Relaxed structures from a DFT study of these cases:
- Ru (P63/mmc)
- pseudomorphic Ru on Co(0001)

They can include metastable forms and reference structures, such as a clean host or a free molecule. Learned potentials proposed many of the starting structures, and made any amorphous part.

Whole layers (Co8Ru, net moment 14.1 μB), relaxed in r2SCAN+rVV10 with the first 2 atoms held:
9
Lattice="2.4639 0 0 1.232 2.1338 0 0 0 36" pbc="T T F"
Co 0 0 2
Co 2.464 1.423 4.003
Co 0 0 6.06
Co 2.464 1.423 8.022
Co 0 0 10.078
Co 2.464 1.423 12.046
Co 0 0 14.089
Co 2.464 1.423 16.08
Ru 0 0 18.22

Whole layers (Co8Ru, net moment 14.5 μB), relaxed in r2SCAN+rVV10 with the first 2 atoms held:
9
Lattice="2.4639 0 0 1.232 2.1338 0 0 0 36" pbc="T T F"
Co 0 0 2
Co 2.464 1.423 4.003
Co 1.232 2.133 6.045
Co 2.464 1.423 8.026
Co 1.232 2.133 10.042
Co 2.464 1.422 12.051
Co 1.232 2.133 14.039
Co 2.464 1.42 16.093
Ru 1.232 0.71 18.221

Whole layers (Co8Ru, net moment 12.3 μB), relaxed in PBEsol with the first 2 atoms held:
9
Lattice="2.4567 0 0 1.2284 2.1276 0 0 0 35.8949" pbc="T T F"
Co 0 0 1.994
Co 2.457 1.418 3.992
Co 0 0 5.992
Co 2.457 1.418 7.966
Co 0 0 9.954
Co 2.457 1.418 11.935
Co 0 0 13.919
Co 2.457 1.418 15.893
Ru 0 0 17.957

Whole layers (Co8Ru, net moment 12.5 μB), relaxed in rev-vdW-DF2 with the first 2 atoms held:
9
Lattice="2.4786 0 0 1.2393 2.1465 0 0 0 36.2149" pbc="T T F"
Co 0 0 2.012
Co 2.479 1.431 4.027
Co 0 0 6.047
Co 2.479 1.431 8.038
Co 0 0 10.044
Co 2.479 1.431 12.043
Co 0 0 14.045
Co 2.479 1.431 16.037
Ru 0 0 18.12

Whole layers (Co8Ru, net moment 13.2 μB), relaxed in RPBE with the first 2 atoms held:
9
Lattice="2.5156 0 0 1.2578 2.1786 0 0 0 36.7553" pbc="T T F"
Co 0 0 2.042
Co 2.516 1.452 4.087
Co 0 0 6.149
Co 2.516 1.452 8.173
Co 0 0 10.22
Co 2.516 1.452 12.25
Co 0 0 14.289
Co 2.516 1.452 16.324
Ru 0 0 18.433

Whole layers (Co8Ru2, net moment 13.8 μB), relaxed in r2SCAN+rVV10 with the first 2 atoms held:
10
Lattice="2.4639 0 0 1.232 2.1338 0 0 0 36" pbc="T T F"
Co 0 0 2
Co 2.464 1.423 4.003
Co 0 0 6.06
Co 2.464 1.423 8.023
Co 0 0 10.084
Co 2.464 1.423 12.048
Co 0.001 0 14.095
Co 2.465 1.422 16.058
Ru 1.233 2.134 18.232
Ru 1.233 0.711 20.455

Whole layers (Co8Ru2, net moment 13.9 μB), relaxed in r2SCAN+rVV10 with the first 2 atoms held:
10
Lattice="2.4639 0 0 1.232 2.1338 0 0 0 36" pbc="T T F"
Co 0 0 2
Co 2.464 1.423 4.003
Co 3.691 2.132 6.06
Co 2.458 1.42 8.022
Co 3.686 2.13 10.082
Co 2.453 1.419 12.046
Co 3.684 2.129 14.09
Co 2.451 1.418 16.056
Ru 3.68 2.128 18.216
Ru 2.448 1.417 20.431

Whole layers (Co8Ru2, net moment 12.4 μB), relaxed in PBEsol with the first 2 atoms held:
10
Lattice="2.4567 0 0 1.2284 2.1276 0 0 0 35.8949" pbc="T T F"
Co 0 0 1.994
Co 2.457 1.418 3.992
Co 0.002 0.001 5.993
Co 2.461 1.42 7.966
Co 0.006 0.003 9.954
Co 2.465 1.422 11.936
Co 0.01 0.004 13.923
Co 2.469 1.423 15.893
Ru 0.013 0.005 17.996
Ru 2.47 1.424 20.213

Whole layers (Co8Ru2, net moment 12.6 μB), relaxed in rev-vdW-DF2 with the first 2 atoms held:
10
Lattice="2.4786 0 0 1.2393 2.1465 0 0 0 36.2149" pbc="T T F"
Co 0 0 2.012
Co 2.479 1.431 4.027
Co 0 0 6.048
Co 2.478 1.431 8.038
Co 0 0 10.046
Co 2.478 1.431 12.045
Co 0 0 14.051
Co 2.478 1.431 16.038
Ru 1.239 2.146 18.162
Ru 2.479 1.431 20.39

Whole layers (Co8Ru2, net moment 13.2 μB), relaxed in RPBE with the first 2 atoms held:
10
Lattice="2.5156 0 0 1.2578 2.1786 0 0 0 36.7553" pbc="T T F"
Co 0 0 2.042
Co 2.516 1.452 4.087
Co 0.001 0 6.149
Co 2.517 1.453 8.172
Co 0.002 0.001 10.221
Co 2.519 1.454 12.252
Co 0.004 0.002 14.295
Co 2.521 1.454 16.319
Ru 0.007 0.002 18.477
Ru 2.523 1.455 20.7

Whole layers (Co8Ru3, net moment 14.1 μB), relaxed in r2SCAN+rVV10 with the first 2 atoms held:
11
Lattice="2.4639 0 0 1.232 2.1338 0 0 0 36" pbc="T T F"
Co 0 0 2
Co 2.464 1.423 4.003
Co 2.463 0 6.06
Co 2.463 1.423 8.022
Co 3.694 2.133 10.083
Co 2.462 1.422 12.046
Co 3.694 2.133 14.103
Co 2.461 1.422 16.071
Ru 2.461 0 18.251
Ru 2.461 1.423 20.465
Ru 2.461 0 22.666

Whole layers (Co8Ru3, net moment 14 μB), relaxed in r2SCAN+rVV10 with the first 2 atoms held:
11
Lattice="2.4639 0 0 1.232 2.1338 0 0 0 36" pbc="T T F"
Co 0 0 2
Co 2.464 1.423 4.003
Co 0.001 0 6.059
Co 2.464 1.423 8.019
Co 0.001 0 10.079
Co 2.463 1.423 12.04
Co 2.464 0 14.093
Co 2.463 1.422 16.053
Ru 2.463 0 18.235
Ru 2.463 1.423 20.466
Ru 1.23 0.711 22.701

Whole layers (Co8Ru3, net moment 12.5 μB), relaxed in PBEsol with the first 2 atoms held:
11
Lattice="2.4567 0 0 1.2284 2.1276 0 0 0 35.8949" pbc="T T F"
Co 0 0 1.994
Co 2.457 1.418 3.992
Co 2.456 0 5.995
Co 2.456 1.418 7.968
Co 2.456 0 9.957
Co 2.455 1.418 11.937
Co 2.455 0 13.925
Co 2.455 1.418 15.893
Ru 2.454 0 18.015
Ru 2.454 1.418 20.257
Ru 1.226 0.709 22.49

Whole layers (Co8Ru3, net moment 12.7 μB), relaxed in rev-vdW-DF2 with the first 2 atoms held:
11
Lattice="2.4786 0 0 1.2393 2.1465 0 0 0 36.2149" pbc="T T F"
Co 0 0 2.012
Co 2.479 1.431 4.027
Co 0 0 6.049
Co 2.479 1.431 8.039
Co 0 0 10.047
Co 2.479 1.431 12.044
Co 0 0 14.051
Co 2.479 1.431 16.037
Ru 0 0 18.181
Ru 2.479 1.431 20.432
Ru 1.24 0.716 22.677

Whole layers (Co8Ru3, net moment 13.3 μB), relaxed in RPBE with the first 2 atoms held:
11
Lattice="2.5156 0 0 1.2578 2.1786 0 0 0 36.7553" pbc="T T F"
Co 0 0 2.042
Co 2.516 1.452 4.087
Co 0 0 6.149
Co 2.516 1.452 8.171
Co 0 0 10.219
Co 2.516 1.452 12.247
Co 0 0 14.294
Co 2.516 1.452 16.313
Ru 0.001 0 18.491
Ru 2.516 1.452 20.744
Ru 1.259 0.726 22.99

Whole layers (Co8Ru, net moment 10.2 μB), relaxed in r2SCAN+rVV10 with the first 2 atoms held:
9
Lattice="2.4639 0 0 1.232 2.1338 0 0 0 36" pbc="T T F"
Co 0 0 2
Co 2.464 1.423 4.003
Co 1.233 2.133 6.051
Co 2.465 1.421 8.021
Co 1.233 2.132 10.055
Co 2.466 1.42 12.04
Co 1.234 2.131 14.043
Ru 2.466 1.419 16.177
Co 1.234 2.13 18.265

Whole layers (Co8Ru, net moment 10.1 μB), relaxed in r2SCAN+rVV10 with the first 2 atoms held:
9
Lattice="2.4639 0 0 1.232 2.1338 0 0 0 36" pbc="T T F"
Co 0 0 2
Co 2.464 1.423 4.003
Co 0 0 6.047
Co 2.464 1.422 8.022
Co 1.232 2.133 10.048
Co 2.464 1.421 12.041
Co 1.232 2.132 14.036
Ru 2.464 1.421 16.186
Co 1.232 0.71 18.286

Whole layers (Co8Ru, net moment 9.2 μB), relaxed in PBEsol with the first 2 atoms held:
9
Lattice="2.4567 0 0 1.2284 2.1276 0 0 0 35.8949" pbc="T T F"
Co 0 0 1.994
Co 2.457 1.418 3.992
Co 0 0 5.994
Co 2.457 1.418 7.968
Co 0 0 9.954
Co 2.457 1.418 11.939
Co 0 0 13.909
Ru 2.457 1.418 16.014
Co 1.228 0.71 18.1

Whole layers (Co8Ru, net moment 9.3 μB), relaxed in rev-vdW-DF2 with the first 2 atoms held:
9
Lattice="2.4786 0 0 1.2393 2.1465 0 0 0 36.2149" pbc="T T F"
Co 0 0 2.012
Co 2.479 1.431 4.027
Co 0 0 6.048
Co 2.479 1.431 8.039
Co 0 0 10.043
Co 2.479 1.431 12.045
Co 0 0 14.033
Ru 2.479 1.431 16.157
Co 1.239 0.716 18.263

Whole layers (Co8Ru, net moment 9.7 μB), relaxed in RPBE with the first 2 atoms held:
9
Lattice="2.5156 0 0 1.2578 2.1786 0 0 0 36.7553" pbc="T T F"
Co 0 0 2.042
Co 2.516 1.452 4.087
Co 0 0 6.148
Co 2.516 1.452 8.175
Co 0 0 10.217
Co 2.516 1.452 12.253
Co 0 0 14.278
Ru 2.516 1.452 16.434
Co 1.258 0.726 18.559
